Relaxed structures from a DFT study of an adlayer of AlF on Ir(211)

They can include metastable forms and reference structures, such as a clean host or a free molecule. Learned potentials proposed many of the starting structures, and made any amorphous part.

A slab (AlFIr72), relaxed in rev-vdW-DF2 with the first 36 atoms held:
74
Lattice="10.5678 0 0 -2.1136 10.3543 0 0 0 25" pbc="T T F"
Ir 9.511 0.863 6
Ir 7.397 2.589 6
Ir 5.284 4.314 6
Ir 3.17 6.04 6
Ir 1.057 7.766 6
Ir -1.057 9.492 6
Ir 3.523 0 6.788
Ir 1.409 1.726 6.788
Ir -0.705 3.451 6.788
Ir 7.75 5.177 6.788
Ir 5.636 6.903 6.788
Ir 3.523 8.629 6.788
Ir 5.988 0.863 7.575
Ir 3.875 2.589 7.575
Ir 1.761 4.314 7.575
Ir -0.352 6.04 7.575
Ir 8.102 7.766 7.575
Ir 5.988 9.492 7.575
Ir 0 0 8.363
Ir 8.454 1.726 8.363
Ir 6.341 3.451 8.363
Ir 4.227 5.177 8.363
Ir 2.114 6.903 8.363
Ir 0 8.629 8.363
Ir 2.466 0.863 9.151
Ir 0.352 2.589 9.151
Ir 8.806 4.314 9.151
Ir 6.693 6.04 9.151
Ir 4.579 7.766 9.151
Ir 2.466 9.492 9.151
Ir 7.045 0 9.938
Ir 4.932 1.726 9.938
Ir 2.818 3.451 9.938
Ir 0.705 5.177 9.938
Ir -1.409 6.903 9.938
Ir 7.045 8.629 9.938
Ir 9.496 0.845 10.722
Ir 7.379 2.573 10.707
Ir 5.267 4.297 10.718
Ir 3.155 6.021 10.716
Ir 1.043 7.746 10.718
Ir -1.068 9.471 10.707
Ir 1.382 1.696 11.461
Ir 9.84 3.419 11.461
Ir 7.728 5.152 11.452
Ir 5.614 6.875 11.46
Ir 3.499 8.601 11.46
Ir 1.389 10.328 11.452
Ir 5.999 0.869 12.255
Ir 3.88 2.592 12.254
Ir 1.765 4.319 12.255
Ir -0.35 6.046 12.254
Ir 8.106 7.777 12.255
Ir 5.988 9.491 12.254
Ir 6.338 3.449 13.14
Ir 4.226 5.174 13.146
Ir 2.11 6.901 13.146
Ir -0.002 8.625 13.14
Ir 8.445 1.751 13.168
Ir -2.087 10.35 13.168
Ir 2.476 0.85 13.781
Ir 0.357 2.594 13.801
Ir 8.792 4.322 13.781
Ir 6.677 6.01 13.777
Ir 4.565 7.748 13.783
Ir 2.44 9.47 13.777
Ir 4.881 1.652 14.499
Ir 2.772 3.381 14.502
Ir 0.644 5.118 14.502
Ir 9.097 6.838 14.499
Ir 6.982 8.547 14.504
Ir 4.864 10.276 14.504
Al 9.326 0.638 15.341
F 9.782 1.193 16.84

A slab (AlFIr72), relaxed in rev-vdW-DF2 with the first 36 atoms held:
74
Lattice="10.5678 0 0 -2.1136 10.3543 0 0 0 25" pbc="T T F"
Ir 9.511 0.863 6
Ir 7.397 2.589 6
Ir 5.284 4.314 6
Ir 3.17 6.04 6
Ir 1.057 7.766 6
Ir -1.057 9.492 6
Ir 3.523 0 6.788
Ir 1.409 1.726 6.788
Ir -0.705 3.451 6.788
Ir 7.75 5.177 6.788
Ir 5.636 6.903 6.788
Ir 3.523 8.629 6.788
Ir 5.988 0.863 7.575
Ir 3.875 2.589 7.575
Ir 1.761 4.314 7.575
Ir -0.352 6.04 7.575
Ir 8.102 7.766 7.575
Ir 5.988 9.492 7.575
Ir 0 0 8.363
Ir 8.454 1.726 8.363
Ir 6.341 3.451 8.363
Ir 4.227 5.177 8.363
Ir 2.114 6.903 8.363
Ir 0 8.629 8.363
Ir 2.466 0.863 9.151
Ir 0.352 2.589 9.151
Ir 8.806 4.314 9.151
Ir 6.693 6.04 9.151
Ir 4.579 7.766 9.151
Ir 2.466 9.492 9.151
Ir 7.045 0 9.938
Ir 4.932 1.726 9.938
Ir 2.818 3.451 9.938
Ir 0.705 5.177 9.938
Ir -1.409 6.903 9.938
Ir 7.045 8.629 9.938
Ir 9.502 0.851 10.713
Ir 7.383 2.57 10.72
Ir 5.277 4.297 10.714
Ir 3.155 6.029 10.714
Ir 1.041 7.748 10.72
Ir -1.066 9.48 10.713
Ir 1.387 1.698 11.455
Ir 9.841 3.427 11.457
Ir 7.722 5.153 11.458
Ir 5.614 6.876 11.479
Ir 3.504 8.597 11.458
Ir 1.389 10.327 11.457
Ir 8.103 7.783 12.248
Ir 6.005 9.496 12.248
Ir 5.995 0.866 12.252
Ir 3.875 2.589 12.255
Ir 1.761 4.315 12.255
Ir -0.351 6.047 12.252
Ir 6.354 3.437 13.144
Ir 4.2 5.144 13.092
Ir 2.097 6.913 13.144
Ir 8.456 1.722 13.152
Ir -0.004 8.63 13.152
Ir 8.447 10.346 13.171
Ir 2.453 0.85 13.781
Ir 0.343 2.573 13.781
Ir 8.802 4.301 13.78
Ir 6.72 6.013 13.842
Ir 4.547 7.787 13.842
Ir 2.453 9.484 13.78
Ir 4.875 1.66 14.501
Ir 2.764 3.385 14.507
Ir 0.651 5.109 14.501
Ir 9.12 6.832 14.5
Ir 7 8.573 14.511
Ir 4.87 10.302 14.5
Al 4.702 5.762 15.406
F 4.537 5.561 17.04

A slab (Al4F4Ir72), relaxed in rev-vdW-DF2 with the first 36 atoms held:
80
Lattice="10.5678 0 0 -2.1136 10.3543 0 0 0 25" pbc="T T F"
Ir 9.511 0.863 6
Ir 7.397 2.589 6
Ir 5.284 4.314 6
Ir 3.17 6.04 6
Ir 1.057 7.766 6
Ir -1.057 9.492 6
Ir 3.523 0 6.788
Ir 1.409 1.726 6.788
Ir -0.705 3.451 6.788
Ir 7.75 5.177 6.788
Ir 5.636 6.903 6.788
Ir 3.523 8.629 6.788
Ir 5.988 0.863 7.575
Ir 3.875 2.589 7.575
Ir 1.761 4.314 7.575
Ir -0.352 6.04 7.575
Ir 8.102 7.766 7.575
Ir 5.988 9.492 7.575
Ir 0 0 8.363
Ir 8.454 1.726 8.363
Ir 6.341 3.451 8.363
Ir 4.227 5.177 8.363
Ir 2.114 6.903 8.363
Ir 0 8.629 8.363
Ir 2.466 0.863 9.151
Ir 0.352 2.589 9.151
Ir 8.806 4.314 9.151
Ir 6.693 6.04 9.151
Ir 4.579 7.766 9.151
Ir 2.466 9.492 9.151
Ir 7.045 0 9.938
Ir 4.932 1.726 9.938
Ir 2.818 3.451 9.938
Ir 0.705 5.177 9.938
Ir -1.409 6.903 9.938
Ir 7.045 8.629 9.938
Ir 9.49 0.849 10.7
Ir 7.387 2.571 10.706
Ir 5.277 4.296 10.702
Ir 3.16 6.019 10.702
Ir 1.046 7.746 10.688
Ir -1.075 9.48 10.7
Ir 1.392 1.696 11.474
Ir 9.845 3.428 11.469
Ir 7.725 5.154 11.473
Ir 5.613 6.875 11.475
Ir 3.497 8.6 11.474
Ir 1.385 10.326 11.484
Ir 3.879 2.598 12.246
Ir 5.996 0.881 12.253
Ir 1.769 4.319 12.257
Ir -0.347 6.043 12.254
Ir 8.107 7.771 12.252
Ir 5.999 9.5 12.256
Ir 10.541 0.034 13.116
Ir 8.448 1.731 13.136
Ir 2.127 6.912 13.137
Ir 0.018 8.634 13.112
Ir 6.349 3.446 13.154
Ir 4.245 5.185 13.155
Ir 0.338 2.585 13.797
Ir 8.796 4.284 13.792
Ir 6.693 6.038 13.83
Ir 4.582 7.781 13.825
Ir 2.482 9.492 13.837
Ir 2.438 0.854 13.859
Ir 4.86 1.671 14.5
Ir 2.773 3.391 14.522
Ir 0.658 5.12 14.522
Ir 9.122 6.827 14.514
Ir 7.008 8.578 14.529
Ir 4.893 10.307 14.506
Al -1.239 9.359 15.255
Al 3.036 5.854 15.388
Al 0.892 7.626 15.384
Al 5.338 4.061 15.522
F 4.371 5.401 16.488
F 2.263 7.144 16.502
F 0.081 8.909 16.486
F 6.432 3.803 16.763

A slab (Al4F4Ir72), relaxed in rev-vdW-DF2 with the first 36 atoms held:
80
Lattice="10.5678 0 0 -2.1136 10.3543 0 0 0 25" pbc="T T F"
Ir 9.511 0.863 6
Ir 7.397 2.589 6
Ir 5.284 4.314 6
Ir 3.17 6.04 6
Ir 1.057 7.766 6
Ir -1.057 9.492 6
Ir 3.523 0 6.788
Ir 1.409 1.726 6.788
Ir -0.705 3.451 6.788
Ir 7.75 5.177 6.788
Ir 5.636 6.903 6.788
Ir 3.523 8.629 6.788
Ir 5.988 0.863 7.575
Ir 3.875 2.589 7.575
Ir 1.761 4.314 7.575
Ir -0.352 6.04 7.575
Ir 8.102 7.766 7.575
Ir 5.988 9.492 7.575
Ir 0 0 8.363
Ir 8.454 1.726 8.363
Ir 6.341 3.451 8.363
Ir 4.227 5.177 8.363
Ir 2.114 6.903 8.363
Ir 0 8.629 8.363
Ir 2.466 0.863 9.151
Ir 0.352 2.589 9.151
Ir 8.806 4.314 9.151
Ir 6.693 6.04 9.151
Ir 4.579 7.766 9.151
Ir 2.466 9.492 9.151
Ir 7.045 0 9.938
Ir 4.932 1.726 9.938
Ir 2.818 3.451 9.938
Ir 0.705 5.177 9.938
Ir -1.409 6.903 9.938
Ir 7.045 8.629 9.938
Ir 9.493 0.853 10.7
Ir 7.377 2.575 10.7
Ir 5.273 4.297 10.706
Ir 3.163 6.022 10.702
Ir 1.046 7.745 10.702
Ir -1.068 9.472 10.688
Ir 1.385 1.698 11.484
Ir 9.846 3.423 11.474
Ir 7.732 5.155 11.469
Ir 5.612 6.88 11.473
Ir 3.5 8.602 11.475
Ir 1.384 10.326 11.474
Ir 1.765 4.324 12.246
Ir 5.999 0.873 12.256
Ir 3.882 2.607 12.253
Ir -0.345 6.045 12.257
Ir 8.107 7.769 12.254
Ir 5.993 9.497 12.252
Ir 0.018 0.006 13.112
Ir 8.427 1.761 13.117
Ir 6.334 3.458 13.136
Ir 0.013 8.638 13.137
Ir 4.235 5.172 13.156
Ir 2.132 6.912 13.154
Ir 2.482 0.864 13.837
Ir 8.792 4.312 13.797
Ir 6.682 6.01 13.792
Ir 4.579 7.764 13.831
Ir 2.468 9.508 13.826
Ir 0.324 2.581 13.859
Ir 4.893 1.679 14.506
Ir 2.747 3.397 14.5
Ir 0.661 5.119 14.523
Ir 9.112 6.847 14.523
Ir 7.008 8.554 14.514
Ir 4.894 10.304 14.529
Al 9.327 0.731 15.255
Al 0.921 7.583 15.388
Al -1.223 9.354 15.383
Al 3.218 5.788 15.522
F 0.079 0.283 16.486
F 2.256 7.133 16.488
F 0.147 8.873 16.502
F 4.304 5.517 16.766

A slab (Al4F4Ir72), relaxed in rev-vdW-DF2 with the first 36 atoms held:
80
Lattice="10.5678 0 0 -2.1136 10.3543 0 0 0 25" pbc="T T F"
Ir 9.511 0.863 6
Ir 7.397 2.589 6
Ir 5.284 4.314 6
Ir 3.17 6.04 6
Ir 1.057 7.766 6
Ir -1.057 9.492 6
Ir 3.523 0 6.788
Ir 1.409 1.726 6.788
Ir -0.705 3.451 6.788
Ir 7.75 5.177 6.788
Ir 5.636 6.903 6.788
Ir 3.523 8.629 6.788
Ir 5.988 0.863 7.575
Ir 3.875 2.589 7.575
Ir 1.761 4.314 7.575
Ir -0.352 6.04 7.575
Ir 8.102 7.766 7.575
Ir 5.988 9.492 7.575
Ir 0 0 8.363
Ir 8.454 1.726 8.363
Ir 6.341 3.451 8.363
Ir 4.227 5.177 8.363
Ir 2.114 6.903 8.363
Ir 0 8.629 8.363
Ir 2.466 0.863 9.151
Ir 0.352 2.589 9.151
Ir 8.806 4.314 9.151
Ir 6.693 6.04 9.151
Ir 4.579 7.766 9.151
Ir 2.466 9.492 9.151
Ir 7.045 0 9.938
Ir 4.932 1.726 9.938
Ir 2.818 3.451 9.938
Ir 0.705 5.177 9.938
Ir -1.409 6.903 9.938
Ir 7.045 8.629 9.938
Ir 9.498 0.841 10.694
Ir 7.388 2.567 10.702
Ir 5.263 4.302 10.694
Ir 3.151 6.026 10.705
Ir 1.043 7.749 10.7
Ir -1.068 9.475 10.711
Ir 1.387 1.697 11.47
Ir 9.837 3.429 11.469
Ir 7.727 5.145 11.482
Ir 5.612 6.873 11.475
Ir 3.503 8.601 11.465
Ir 1.386 10.326 11.474
Ir 3.877 2.595 12.25
Ir 5.989 0.861 12.257
Ir 1.762 4.316 12.252
Ir -0.341 6.054 12.254
Ir 8.109 7.769 12.25
Ir 5.997 9.501 12.259
Ir 8.488 1.709 13.11
Ir 6.339 3.468 13.11
Ir 4.228 5.194 13.149
Ir 2.106 6.91 13.147
Ir -0.001 0.012 13.152
Ir 0.023 8.622 13.154
Ir 2.45 0.858 13.814
Ir 0.35 2.588 13.796
Ir 6.698 6.051 13.835
Ir 4.556 7.761 13.82
Ir 2.479 9.481 13.802
Ir 8.806 4.277 13.853
Ir 4.868 1.669 14.51
Ir 2.768 3.407 14.521
Ir 0.667 5.106 14.504
Ir 9.107 6.83 14.508
Ir 6.991 8.569 14.51
Ir 4.894 10.306 14.53
Al 7.303 2.38 15.258
Al -1.219 9.271 15.347
Al 5.17 4.125 15.385
Al 2.95 6.006 15.515
F 6.608 3.575 16.476
F 4.467 5.335 16.489
F 2.463 7.029 16.744
F -0.828 9.879 16.843

A slab (Al4F4Ir72), relaxed in rev-vdW-DF2 with the first 36 atoms held:
80
Lattice="10.5678 0 0 -2.1136 10.3543 0 0 0 25" pbc="T T F"
Ir 9.511 0.863 6
Ir 7.397 2.589 6
Ir 5.284 4.314 6
Ir 3.17 6.04 6
Ir 1.057 7.766 6
Ir -1.057 9.492 6
Ir 3.523 0 6.788
Ir 1.409 1.726 6.788
Ir -0.705 3.451 6.788
Ir 7.75 5.177 6.788
Ir 5.636 6.903 6.788
Ir 3.523 8.629 6.788
Ir 5.988 0.863 7.575
Ir 3.875 2.589 7.575
Ir 1.761 4.314 7.575
Ir -0.352 6.04 7.575
Ir 8.102 7.766 7.575
Ir 5.988 9.492 7.575
Ir 0 0 8.363
Ir 8.454 1.726 8.363
Ir 6.341 3.451 8.363
Ir 4.227 5.177 8.363
Ir 2.114 6.903 8.363
Ir 0 8.629 8.363
Ir 2.466 0.863 9.151
Ir 0.352 2.589 9.151
Ir 8.806 4.314 9.151
Ir 6.693 6.04 9.151
Ir 4.579 7.766 9.151
Ir 2.466 9.492 9.151
Ir 7.045 0 9.938
Ir 4.932 1.726 9.938
Ir 2.818 3.451 9.938
Ir 0.705 5.177 9.938
Ir -1.409 6.903 9.938
Ir 7.045 8.629 9.938
Ir 9.495 0.843 10.71
Ir 7.381 2.569 10.71
Ir 5.269 4.296 10.69
Ir 3.154 6.02 10.71
Ir 1.04 7.746 10.71
Ir -1.072 9.473 10.69
Ir 1.386 1.701 11.463
Ir 9.836 3.419 11.476
Ir 7.731 5.15 11.463
Ir 5.613 6.879 11.463
Ir 3.496 8.596 11.476
Ir 1.39 10.327 11.463
Ir 5.998 0.866 12.258
Ir 3.883 2.598 12.253
Ir 1.762 4.325 12.258
Ir -0.342 6.043 12.258
Ir 8.11 7.776 12.253
Ir 5.989 9.502 12.258
Ir 6.334 3.468 13.129
Ir 4.245 5.173 13.129
Ir -0.007 8.645 13.129
Ir -2.096 10.351 13.129
Ir 8.475 1.751 13.195
Ir 2.134 6.928 13.194
Ir 2.445 0.837 13.785
Ir 0.37 2.592 13.815
Ir 8.806 4.332 13.815
Ir 6.672 6.014 13.785
Ir 4.597 7.769 13.815
Ir 2.466 9.509 13.815
Ir 4.854 1.666 14.501
Ir 2.775 3.364 14.501
Ir 9.081 6.843 14.5
Ir 7.002 8.541 14.5
Ir 0.673 5.138 14.554
Ir 4.9 10.315 14.554
Al 9.459 0.523 15.37
Al 7.076 2.468 15.371
Al 3.118 5.7 15.371
Al 0.735 7.647 15.37
F 10.034 1.128 16.801
F 7.554 3.154 16.801
F 3.693 6.307 16.801
F 1.211 8.333 16.801

A slab (Al6F6Ir72), relaxed in rev-vdW-DF2 with the first 36 atoms held:
84
Lattice="10.5678 0 0 -2.1136 10.3543 0 0 0 25" pbc="T T F"
Ir 9.511 0.863 6
Ir 7.397 2.589 6
Ir 5.284 4.314 6
Ir 3.17 6.04 6
Ir 1.057 7.766 6
Ir -1.057 9.492 6
Ir 3.523 0 6.788
Ir 1.409 1.726 6.788
Ir -0.705 3.451 6.788
Ir 7.75 5.177 6.788
Ir 5.636 6.903 6.788
Ir 3.523 8.629 6.788
Ir 5.988 0.863 7.575
Ir 3.875 2.589 7.575
Ir 1.761 4.314 7.575
Ir -0.352 6.04 7.575
Ir 8.102 7.766 7.575
Ir 5.988 9.492 7.575
Ir 0 0 8.363
Ir 8.454 1.726 8.363
Ir 6.341 3.451 8.363
Ir 4.227 5.177 8.363
Ir 2.114 6.903 8.363
Ir 0 8.629 8.363
Ir 2.466 0.863 9.151
Ir 0.352 2.589 9.151
Ir 8.806 4.314 9.151
Ir 6.693 6.04 9.151
Ir 4.579 7.766 9.151
Ir 2.466 9.492 9.151
Ir 7.045 0 9.938
Ir 4.932 1.726 9.938
Ir 2.818 3.451 9.938
Ir 0.705 5.177 9.938
Ir -1.409 6.903 9.938
Ir 7.045 8.629 9.938
Ir 9.499 0.849 10.692
Ir 7.386 2.575 10.692
Ir 5.272 4.3 10.691
Ir 3.159 6.026 10.692
Ir 1.045 7.752 10.692
Ir -1.068 9.477 10.692
Ir 1.388 1.7 11.485
Ir 9.842 3.426 11.485
Ir 7.729 5.152 11.485
Ir 5.615 6.877 11.485
Ir 3.502 8.603 11.485
Ir 1.388 10.329 11.485
Ir 5.998 0.874 12.249
Ir 3.884 2.6 12.249
Ir 1.77 4.325 12.249
Ir -0.343 6.051 12.249
Ir 8.111 7.777 12.249
Ir 5.998 9.503 12.249
Ir 0.009 0.011 13.128
Ir 8.463 1.736 13.127
Ir 6.349 3.463 13.128
Ir 4.236 5.188 13.127
Ir 2.122 6.914 13.127
Ir 0.009 8.64 13.128
Ir 2.462 0.858 13.848
Ir 0.348 2.584 13.848
Ir 8.803 4.31 13.848
Ir 6.689 6.036 13.848
Ir 4.576 7.761 13.848
Ir 2.462 9.487 13.848
Ir 4.888 1.673 14.524
Ir 2.774 3.398 14.524
Ir 0.661 5.124 14.524
Ir 9.115 6.849 14.524
Ir 7.001 8.575 14.524
Ir 4.888 10.301 14.524
Al 9.377 0.699 15.38
Al 7.265 2.427 15.379
Al 5.151 4.151 15.379
Al 3.038 5.879 15.379
Al 0.923 7.603 15.379
Al -1.191 9.328 15.38
F 0.182 0.223 16.522
F 8.636 1.948 16.522
F 6.523 3.674 16.522
F 4.409 5.4 16.521
F 2.295 7.126 16.521
F 0.181 8.851 16.522

A slab (Al6F6Ir72), relaxed in rev-vdW-DF2 with the first 36 atoms held:
84
Lattice="10.5678 0 0 -2.1136 10.3543 0 0 0 25" pbc="T T F"
Ir 9.511 0.863 6
Ir 7.397 2.589 6
Ir 5.284 4.314 6
Ir 3.17 6.04 6
Ir 1.057 7.766 6
Ir -1.057 9.492 6
Ir 3.523 0 6.788
Ir 1.409 1.726 6.788
Ir -0.705 3.451 6.788
Ir 7.75 5.177 6.788
Ir 5.636 6.903 6.788
Ir 3.523 8.629 6.788
Ir 5.988 0.863 7.575
Ir 3.875 2.589 7.575
Ir 1.761 4.314 7.575
Ir -0.352 6.04 7.575
Ir 8.102 7.766 7.575
Ir 5.988 9.492 7.575
Ir 0 0 8.363
Ir 8.454 1.726 8.363
Ir 6.341 3.451 8.363
Ir 4.227 5.177 8.363
Ir 2.114 6.903 8.363
Ir 0 8.629 8.363
Ir 2.466 0.863 9.151
Ir 0.352 2.589 9.151
Ir 8.806 4.314 9.151
Ir 6.693 6.04 9.151
Ir 4.579 7.766 9.151
Ir 2.466 9.492 9.151
Ir 7.045 0 9.938
Ir 4.932 1.726 9.938
Ir 2.818 3.451 9.938
Ir 0.705 5.177 9.938
Ir -1.409 6.903 9.938
Ir 7.045 8.629 9.938
Ir 9.497 0.853 10.694
Ir 7.383 2.57 10.685
Ir 5.276 4.303 10.693
Ir 3.161 6.027 10.693
Ir 1.043 7.746 10.697
Ir -1.063 9.475 10.683
Ir 1.387 1.701 11.493
Ir 9.848 3.423 11.485
Ir 7.725 5.156 11.483
Ir 5.617 6.882 11.49
Ir 3.503 8.603 11.482
Ir 1.389 10.332 11.485
Ir 3.879 2.61 12.241
Ir 1.771 4.325 12.249
Ir 8.113 7.776 12.246
Ir 6.001 0.872 12.27
Ir -0.345 6.044 12.258
Ir 5.992 9.505 12.256
Ir 8.438 1.758 13.086
Ir 6.352 3.441 13.096
Ir 4.236 5.189 13.129
Ir 2.129 6.913 13.144
Ir 0.017 8.638 13.133
Ir -2.104 10.352 13.099
Ir 8.805 4.316 13.81
Ir 4.579 7.79 13.848
Ir 2.476 9.486 13.831
Ir 2.454 0.854 13.852
Ir 0.318 2.577 13.882
Ir 6.694 6.007 13.862
Ir 4.849 1.666 14.532
Ir 2.764 3.396 14.517
Ir 0.661 5.12 14.527
Ir 9.118 6.853 14.527
Ir 7.015 8.556 14.511
Ir 7.04 0.003 14.608
Al 9.377 0.744 15.255
Al 5.335 4.121 15.357
Al 3.086 5.839 15.387
Al 0.933 7.586 15.391
Al -1.19 9.357 15.381
F 0.108 0.257 16.497
Al 6.41 1.624 16.457
F 4.474 5.329 16.489
F 2.323 7.093 16.515
F 0.182 8.853 16.516
F 6.477 3.47 16.648
F 6.556 1.153 18.043

A slab (Al7F7Ir72), relaxed in rev-vdW-DF2 with the first 36 atoms held:
86
Lattice="10.5678 0 0 -2.1136 10.3543 0 0 0 25" pbc="T T F"
Ir 9.511 0.863 6
Ir 7.397 2.589 6
Ir 5.284 4.314 6
Ir 3.17 6.04 6
Ir 1.057 7.766 6
Ir -1.057 9.492 6
Ir 3.523 0 6.788
Ir 1.409 1.726 6.788
Ir -0.705 3.451 6.788
Ir 7.75 5.177 6.788
Ir 5.636 6.903 6.788
Ir 3.523 8.629 6.788
Ir 5.988 0.863 7.575
Ir 3.875 2.589 7.575
Ir 1.761 4.314 7.575
Ir -0.352 6.04 7.575
Ir 8.102 7.766 7.575
Ir 5.988 9.492 7.575
Ir 0 0 8.363
Ir 8.454 1.726 8.363
Ir 6.341 3.451 8.363
Ir 4.227 5.177 8.363
Ir 2.114 6.903 8.363
Ir 0 8.629 8.363
Ir 2.466 0.863 9.151
Ir 0.352 2.589 9.151
Ir 8.806 4.314 9.151
Ir 6.693 6.04 9.151
Ir 4.579 7.766 9.151
Ir 2.466 9.492 9.151
Ir 7.045 0 9.938
Ir 4.932 1.726 9.938
Ir 2.818 3.451 9.938
Ir 0.705 5.177 9.938
Ir -1.409 6.903 9.938
Ir 7.045 8.629 9.938
Ir 9.503 0.853 10.695
Ir 7.386 2.576 10.69
Ir 5.273 4.301 10.691
Ir 3.163 6.031 10.691
Ir 1.046 7.752 10.691
Ir -1.067 9.478 10.69
Ir 1.392 1.703 11.485
Ir 9.845 3.43 11.485
Ir 7.724 5.154 11.494
Ir 5.617 6.889 11.502
Ir 3.513 8.607 11.502
Ir 1.392 10.324 11.494
Ir 5.997 0.865 12.245
Ir 1.772 4.327 12.24
Ir 8.102 7.774 12.245
Ir 3.886 2.597 12.251
Ir -0.346 6.052 12.251
Ir 5.993 9.497 12.267
Ir 0.005 0.011 13.113
Ir 8.465 1.733 13.113
Ir 6.353 3.456 13.13
Ir 4.238 5.177 13.112
Ir 2.111 6.913 13.112
Ir 0.003 8.641 13.13
Ir 2.46 0.864 13.851
Ir 0.349 2.585 13.854
Ir 8.809 4.309 13.851
Ir 6.702 6.019 13.85
Ir 4.533 7.709 13.936
Ir 2.444 9.496 13.85
Ir 4.878 1.682 14.524
Ir 2.772 3.407 14.517
Ir 0.671 5.123 14.517
Ir 9.127 6.842 14.524
Ir 6.994 0.003 14.568
Ir 7.058 8.579 14.568
Al 9.427 0.76 15.363
Al 7.276 2.435 15.393
Al 5.15 4.141 15.384
Al 3.087 5.938 15.37
Al 0.914 7.6 15.384
Al -1.183 9.342 15.393
Al 5.185 8.508 16.207
F 0.216 0.269 16.513
F 8.675 1.991 16.513
F 6.523 3.669 16.528
F 4.397 5.35 16.547
F 2.249 7.103 16.547
F 0.178 8.851 16.528
F 4.935 8.202 17.816

A slab (Al7F7Ir72), relaxed in rev-vdW-DF2 with the first 36 atoms held:
86
Lattice="10.5678 0 0 -2.1136 10.3543 0 0 0 25" pbc="T T F"
Ir 9.511 0.863 6
Ir 7.397 2.589 6
Ir 5.284 4.314 6
Ir 3.17 6.04 6
Ir 1.057 7.766 6
Ir -1.057 9.492 6
Ir 3.523 0 6.788
Ir 1.409 1.726 6.788
Ir -0.705 3.451 6.788
Ir 7.75 5.177 6.788
Ir 5.636 6.903 6.788
Ir 3.523 8.629 6.788
Ir 5.988 0.863 7.575
Ir 3.875 2.589 7.575
Ir 1.761 4.314 7.575
Ir -0.352 6.04 7.575
Ir 8.102 7.766 7.575
Ir 5.988 9.492 7.575
Ir 0 0 8.363
Ir 8.454 1.726 8.363
Ir 6.341 3.451 8.363
Ir 4.227 5.177 8.363
Ir 2.114 6.903 8.363
Ir 0 8.629 8.363
Ir 2.466 0.863 9.151
Ir 0.352 2.589 9.151
Ir 8.806 4.314 9.151
Ir 6.693 6.04 9.151
Ir 4.579 7.766 9.151
Ir 2.466 9.492 9.151
Ir 7.045 0 9.938
Ir 4.932 1.726 9.938
Ir 2.818 3.451 9.938
Ir 0.705 5.177 9.938
Ir -1.409 6.903 9.938
Ir 7.045 8.629 9.938
Ir 9.499 0.848 10.691
Ir 7.392 2.579 10.689
Ir 5.276 4.307 10.689
Ir 3.158 6.026 10.691
Ir 1.05 7.756 10.691
Ir -1.064 9.483 10.691
Ir 1.395 1.701 11.495
Ir 9.846 3.423 11.492
Ir 7.734 5.157 11.48
Ir 5.612 6.88 11.492
Ir 3.501 8.61 11.495
Ir 1.393 10.334 11.527
Ir 5.99 0.869 12.239
Ir 3.88 2.592 12.239
Ir -0.346 6.048 12.244
Ir 8.108 7.774 12.244
Ir 1.776 4.317 12.252
Ir 5.988 9.506 12.252
Ir 10.564 0.011 13.106
Ir 8.454 1.736 13.126
Ir 6.355 3.469 13.099
Ir 4.237 5.179 13.126
Ir 2.125 6.901 13.106
Ir -0.006 8.622 13.08
Ir 8.799 4.313 13.85
Ir 6.693 6.032 13.85
Ir 0.342 2.577 13.859
Ir 4.57 7.754 13.859
Ir 2.413 0.826 13.989
Ir 2.44 9.432 13.988
Ir 4.926 1.719 14.515
Ir 2.76 3.403 14.529
Ir 0.654 5.121 14.514
Ir 9.126 6.863 14.526
Ir 7 8.568 14.514
Ir 4.896 10.288 14.529
Al 0.961 7.608 15.347
Al -1.192 9.366 15.347
Al 9.359 0.695 15.384
Al 7.278 2.448 15.376
Al 5.17 4.169 15.376
Al 3.036 5.858 15.384
Al 3.743 0.267 16.107
F 0.12 0.18 16.547
F 8.626 1.948 16.523
F 6.551 3.708 16.507
F 4.411 5.39 16.523
F 2.267 7.056 16.547
F 0.195 8.867 16.558
F 3.84 0.383 17.759
